Relaxed crystal structures

BaSrCdP2 (Cmc21), relaxed in HSEsol:
{"group": "Cmc2_1", "cell": {"a": 4.379, "b": 17.017, "c": 7.428}, "sites": [["Ba", "4a", 0, 0.2031, 0], ["Sr", "4a", 0, 0.0336, 0.3292], ["Cd", "4a", 0, 0.4068, 0.1735], ["P", "4a", 0, 0.1675, 0.5844], ["P", "4a", 0, 0.4429, 0.5331]]}

LiSrGaN2 (P21/c), relaxed in HSEsol:
{"group": "P2_1/c", "cell": {"a": 5.948, "b": 7.131, "c": 5.977, "beta": 89.76}, "sites": [["Sr", "4e", 0.03, 0.1287, 0.241], ["Ga", "4e", 0.6148, 0.1436, 0.5707], ["Li", "4e", 0.6192, 0.5889, 0.6], ["N", "4e", 0.2865, 0.1002, 0.5739], ["N", "4e", 0.2788, 0.6415, 0.6048]]}

SrMgZnN2 (P3m1), relaxed in HSEsol:
{"group": "P3m1", "cell": {"a": 3.538, "c": 6.199}, "sites": [["Sr", "1a", 0, 0, 0], ["Mg", "1b", "1/3", "2/3", 0.6205], ["N", "1b", "1/3", "2/3", 0.2696], ["Zn", "1c", "2/3", "1/3", 0.3638], ["N", "1c", "2/3", "1/3", 0.7135]]}

Li4Sr3Ge2N6 (C2/m), relaxed in HSEsol:
{"group": "C2/m", "cell": {"a": 6.176, "b": 10.419, "c": 5.936, "beta": 89.07}, "sites": [["Sr", "2a", 0, 0, 0], ["Sr", "4g", 0, 0.3231, 0], ["Ge", "4i", 0.3193, 0, 0.6213], ["Li", "8j", 0.3416, 0.3223, 0.6115], ["N", "4i", 0.37, 0, 0.3031], ["N", "8j", 0.186, 0.1504, 0.7259]]}

Li4Sr3Ge2N6 (C2/m), relaxed in HSEsol:
{"group": "C2/m", "cell": {"a": 6.075, "b": 9.918, "c": 6.244, "beta": 91.4}, "sites": [["Sr", "2d", 0, 0.5, 0.5], ["Sr", "4g", 0, 0.3097, 0], ["Ge", "4i", 0.888, 0, 0.1788], ["Li", "8j", 0.137, 0.1798, 0.3817], ["N", "4i", 0.1989, 0, 0.1298], ["N", "8j", 0.7955, 0.1557, 0.3014]]}

Sr3AsN (Pnma), relaxed in HSEsol:
{"group": "Pnma", "cell": {"a": 7.157, "b": 10.07, "c": 7.08}, "sites": [["N", "4b", 0, 0, 0.5], ["As", "4c", 0.0356, 0.25, 0.9929], ["Sr", "4c", 0.4843, 0.25, 0.0627], ["Sr", "8d", 0.2895, 0.0332, 0.7102]]}

SrMgZnN2 (P21/c), relaxed in HSEsol:
{"group": "P2_1/c", "cell": {"a": 6.232, "b": 7.065, "c": 6.118, "beta": 90.02}, "sites": [["Sr", "4e", -0.0073, 0.1255, 0.2496], ["Zn", "4e", 0.6362, 0.1186, 0.5818], ["Mg", "4e", 0.6236, 0.6313, 0.5861], ["N", "4e", 0.2755, 0.1247, 0.5828], ["N", "4e", 0.279, 0.6247, 0.5839]]}

SrMgZnN2 (Pnma), relaxed in HSEsol:
{"group": "Pnma", "cell": {"a": 8.506, "b": 3.452, "c": 8.94}, "sites": [["Sr", "4c", 0.2463, 0.75, 0.3307], ["Zn", "4c", 0.0479, 0.25, 0.1127], ["Mg", "4c", 0.4008, 0.75, 0.0624], ["N", "4c", 0.4994, 0.25, 0.1578], ["N", "4c", 0.158, 0.75, 0.0337]]}

SrMgZnN2 (P-3m1), relaxed in HSEsol:
{"group": "P-3m1", "cell": {"a": 3.534, "c": 12.426}, "sites": [["Sr", "1a", 0, 0, 0], ["Sr", "1b", 0, 0, 0.5], ["Mg", "2d", "1/3", "2/3", 0.3113], ["N", "2d", "1/3", "2/3", 0.1374], ["Zn", "2d", "1/3", "2/3", 0.8176], ["N", "2d", "1/3", "2/3", 0.6404]]}
